Relaxed structures: P42/mnm SnO2(110) on C2/m In2Ge2O7(010)

3 cells of SnO2(110) on 2 of In2Ge2O7(010), with [1-1-1] along [101]; the film is strained by +3.2% and −3.1% in the plane and −0.5% along its normal. The learned potential PET-MAD placed the film on the substrate, for up to three pairs of terminations. DFT then relaxed up to 6 Å on each side of the interface, with the rest of the substrate held and the rest of the film rigid, and the same atoms of each slab alone.

The interface (20 Ge, 20 In, 142 O and 36 Sn atoms), relaxed in r2SCAN+rVV10:
218
Lattice="3.5105 6.5385 0 -6.3665 6.5385 0 0 0 56" pbc="T T F"
O 0.713 1.854 7.385
O -2.145 4.686 7.381
O -0.715 8.393 7.385
O -3.573 11.225 7.381
In -0.715 3.272 7.596
In -2.143 9.811 7.596
O -3.897 6.54 8.465
O 1.042 6.54 8.465
Ge -3.05 5.064 8.849
Ge 1.888 5.064 8.849
Ge -4.744 8.017 8.85
Ge 0.195 8.017 8.85
O -1.941 2.545 9.146
O 0.513 3.999 9.147
O -3.369 9.083 9.146
O -0.915 10.538 9.147
O 0.666 1.473 10.332
O -2.095 5.066 10.331
O -0.762 8.011 10.332
O -3.523 11.605 10.331
In -0.714 3.271 10.747
In -2.143 9.809 10.747
In -0.001 0.001 11.69
In -1.429 6.539 11.69
O -1.387 1.701 11.974
O -0.042 4.838 11.976
O -2.815 8.24 11.974
O -1.47 11.377 11.976
O -3.183 3.269 13.41
O 1.755 3.269 13.41
Ge -3.974 4.805 13.41
Ge 0.964 4.805 13.41
O -2.644 5.948 13.41
O 2.294 5.948 13.41
O -5.15 7.129 13.41
O -0.212 7.129 13.41
Ge -3.82 8.272 13.41
Ge 1.118 8.272 13.41
O -1.421 1.696 14.873
O -0.007 4.842 14.873
O -2.849 8.235 14.873
O -1.435 11.38 14.873
In 0 0 15.114
In -1.428 6.539 15.114
In -0.714 3.269 16.109
In -2.142 9.808 16.109
O 0.707 1.573 16.35
O -2.135 4.966 16.35
O -0.721 8.111 16.35
O -3.563 11.504 16.35
O -1.93 2.679 17.814
O 0.502 3.86 17.814
Ge -3.106 5.003 17.814
Ge 1.832 5.003 17.814
O -3.897 6.538 17.814
O 1.041 6.539 17.814
Ge -4.688 8.074 17.814
Ge 0.25 8.074 17.814
O -3.358 9.217 17.814
O -0.926 10.398 17.814
O 0.707 1.573 19.278
O -2.135 4.966 19.278
O -0.721 8.111 19.278
O -3.563 11.504 19.278
In -0.714 3.269 19.518
In -2.142 9.808 19.518
In 0 0 20.514
In -1.428 6.539 20.514
O -1.421 1.696 20.754
O -0.007 4.842 20.754
O -2.849 8.235 20.754
O -1.435 11.38 20.754
O -3.183 3.269 22.218
O 1.755 3.269 22.218
Ge -3.974 4.805 22.218
Ge 0.964 4.805 22.218
O -2.644 5.948 22.218
O 2.294 5.948 22.218
O -5.15 7.129 22.218
O -0.212 7.129 22.218
Ge -3.82 8.272 22.218
Ge 1.118 8.272 22.218
O -1.317 1.762 23.631
O -0.023 4.806 23.673
O -2.847 8.253 23.672
O -1.431 11.419 23.653
In 3.483 6.543 23.914
In -1.493 6.448 23.959
O -0.457 8.032 24.839
In -1.98 9.793 24.794
In -0.63 3.269 25.054
O -3.463 11.569 25.267
O 0.577 1.448 25.392
O -1.745 4.965 25.561
O -3.509 6.6 25.752
Ge -4.325 7.972 26.429
O -0.824 10.49 26.417
Ge 0.175 7.789 26.462
O -3.284 9.371 26.469
O -1.988 2.409 26.62
Ge -3.078 5.161 26.698
O 0.614 3.71 26.778
Ge 2.025 4.703 26.771
O 1.309 6.423 26.958
O -1.242 7.691 27.404
In -0.59 1.152 27.532
O -4.981 7.453 27.935
In -1.738 9.64 28.107
O -3.254 11.459 28.255
O -3.113 5.117 28.429
O -0.445 2.055 29.357
O -3.164 8.676 29.396
O -0.126 8.785 29.488
Sn -4.991 8.497 30.342
O 1.368 3.993 30.427
Sn -3.43 5.283 30.428
O 1.44 6.505 30.368
O -1.637 10.579 30.437
Sn -3.291 11.774 30.423
O -5.1 6.501 30.473
O -1.734 6.513 30.546
Sn -1.977 2.033 30.651
O -1.808 4.046 30.69
Sn -0.179 5.251 30.721
Sn -1.701 8.509 30.811
O -0.268 1.952 31.864
O -3.432 8.495 31.905
O -0.041 8.431 31.997
O -3.292 11.773 32.528
O -3.48 5.26 32.551
O -0.154 5.277 32.688
Sn -1.618 11.777 33.842
Sn -0.286 1.972 33.895
O -1.912 3.239 33.913
O 1.375 3.237 33.944
Sn -1.855 5.242 33.926
Sn 1.487 5.24 33.949
O -1.758 7.248 33.92
Sn -3.392 8.499 33.926
O -1.701 9.769 33.873
O -5.05 7.232 33.953
O 1.565 7.245 33.955
Sn -0.065 8.501 33.98
O -3.477 5.236 35.206
O -0.185 5.236 35.206
O -3.259 11.775 35.206
O -0.294 1.967 35.955
O -3.368 8.505 35.955
O -0.076 8.505 35.955
O -1.857 3.974 37.251
O 1.436 3.973 37.251
Sn -3.477 5.236 37.251
Sn -0.185 5.236 37.251
O -5.097 6.498 37.252
O -1.805 6.498 37.252
O 1.487 6.498 37.252
Sn -5.014 8.505 37.251
Sn -1.722 8.505 37.251
Sn 1.57 8.505 37.251
O -1.639 10.512 37.251
Sn -3.259 11.774 37.251
O -0.294 1.967 38.547
O -3.368 8.506 38.547
O -0.076 8.506 38.547
O -3.477 5.236 39.296
O -0.185 5.236 39.296
O -3.259 11.774 39.296
Sn -0.294 1.967 40.593
O -1.914 3.229 40.593
O 1.378 3.229 40.593
Sn -1.831 5.236 40.593
Sn 1.461 5.236 40.593
O -5.04 7.243 40.592
O -1.748 7.243 40.592
O 1.545 7.243 40.592
Sn -3.368 8.505 40.593
Sn -0.076 8.505 40.593
O -1.696 9.768 40.593
Sn -1.613 11.774 40.593
O -3.477 5.236 41.889
O -0.185 5.236 41.889
O -3.259 11.775 41.889
O -0.294 1.967 42.638
O -3.368 8.505 42.638
O -0.076 8.505 42.638
O -1.857 3.964 43.918
O 1.435 3.964 43.918
O -5.097 6.504 43.922
O -1.805 6.504 43.922
O 1.487 6.504 43.922
Sn -5.014 8.503 43.873
Sn -1.722 8.503 43.873
Sn 1.57 8.503 43.873
O -1.639 10.502 43.918
Sn -3.478 5.234 43.97
Sn -0.185 5.234 43.97
Sn -3.259 11.772 43.97
O -0.294 1.966 45.181
O -3.368 8.504 45.181
O -0.076 8.504 45.181
O -3.477 5.232 46.005
O -0.185 5.232 46.005
O -3.259 11.771 46.005
Sn -0.296 1.962 47.162
Sn -3.37 8.501 47.162
Sn -0.078 8.501 47.162
O -1.911 3.17 47.437
O 1.382 3.17 47.437
O -5.046 7.293 47.432
O -1.754 7.293 47.432
O 1.538 7.293 47.432
O -1.692 9.708 47.437
Sn -1.833 5.232 47.46
Sn 1.46 5.232 47.46
Sn -1.615 11.771 47.46
O -3.48 5.236 48.594
O -0.187 5.236 48.594
O -3.262 11.774 48.594

The strained slab of P42/mnm SnO2(110) alone (72 O and 36 Sn atoms), relaxed in r2SCAN+rVV10:
108
Lattice="3.5105 6.5385 0 -6.3665 6.5385 0 0 0 33.6" pbc="T T F"
O -0.28 1.968 7.128
O -3.354 8.506 7.128
O -0.062 8.506 7.128
O -1.849 4.026 8.309
O 1.443 4.026 8.309
O -5.076 6.448 8.31
O -1.784 6.448 8.31
O 1.509 6.448 8.31
Sn -5 8.506 8.262
Sn -1.708 8.506 8.262
Sn 1.584 8.506 8.262
O -1.631 10.565 8.309
Sn -3.463 5.237 8.564
Sn -0.171 5.237 8.564
Sn -3.245 11.775 8.564
O -0.279 1.969 9.721
O -3.353 8.508 9.722
O -0.061 8.507 9.722
O -3.463 5.238 10.538
O -0.17 5.238 10.538
O -3.244 11.777 10.538
Sn -0.279 1.97 11.749
Sn -3.353 8.508 11.749
Sn -0.061 8.508 11.749
O -1.899 3.242 11.804
O 1.393 3.242 11.804
Sn -1.816 5.239 11.849
Sn 1.476 5.239 11.849
O -5.026 7.236 11.804
O -1.734 7.235 11.804
O 1.559 7.235 11.804
O -1.681 9.781 11.805
Sn -1.598 11.777 11.849
O -3.462 5.24 13.084
O -0.17 5.24 13.084
O -3.244 11.778 13.084
O -0.279 1.97 13.833
O -3.353 8.509 13.833
O -0.061 8.509 13.833
O -1.842 3.977 15.129
O 1.45 3.977 15.129
Sn -3.462 5.239 15.13
Sn -0.17 5.239 15.13
O -5.083 6.502 15.13
O -1.79 6.502 15.13
O 1.502 6.502 15.13
Sn -4.999 8.509 15.13
Sn -1.707 8.509 15.13
Sn 1.585 8.509 15.13
O -1.624 10.515 15.129
Sn -3.244 11.778 15.13
O -0.279 1.971 16.426
O -3.353 8.509 16.426
O -0.061 8.509 16.426
O -3.462 5.239 17.175
O -0.17 5.239 17.175
O -3.244 11.778 17.175
Sn -0.279 1.97 18.471
O -1.899 3.233 18.472
O 1.393 3.233 18.472
Sn -1.816 5.239 18.471
Sn 1.476 5.239 18.471
O -5.025 7.246 18.471
O -1.733 7.246 18.471
O 1.559 7.246 18.471
Sn -3.353 8.509 18.471
Sn -0.061 8.509 18.471
O -1.681 9.771 18.472
Sn -1.598 11.778 18.471
O -3.462 5.24 19.767
O -0.17 5.24 19.767
O -3.244 11.778 19.767
O -0.279 1.97 20.517
O -3.353 8.509 20.517
O -0.061 8.509 20.517
O -1.842 3.967 21.797
O 1.45 3.967 21.797
Sn -3.463 5.237 21.849
Sn -0.17 5.237 21.849
O -5.083 6.508 21.8
O -1.79 6.508 21.8
O 1.502 6.507 21.8
Sn -5 8.506 21.751
Sn -1.707 8.506 21.751
Sn 1.585 8.506 21.751
O -1.624 10.506 21.797
Sn -3.245 11.776 21.849
O -0.279 1.969 23.059
O -3.353 8.508 23.059
O -0.061 8.508 23.059
O -3.462 5.236 23.883
O -0.17 5.236 23.883
O -3.244 11.774 23.883
Sn -0.281 1.966 25.041
Sn -3.355 8.504 25.041
Sn -0.063 8.504 25.041
O -1.896 3.173 25.315
O 1.397 3.173 25.315
Sn -1.818 5.236 25.338
Sn 1.474 5.236 25.338
O -5.032 7.297 25.311
O -1.739 7.297 25.311
O 1.553 7.297 25.311
O -1.678 9.712 25.315
Sn -1.6 11.774 25.338
O -3.465 5.239 26.473
O -0.173 5.239 26.473
O -3.247 11.778 26.473
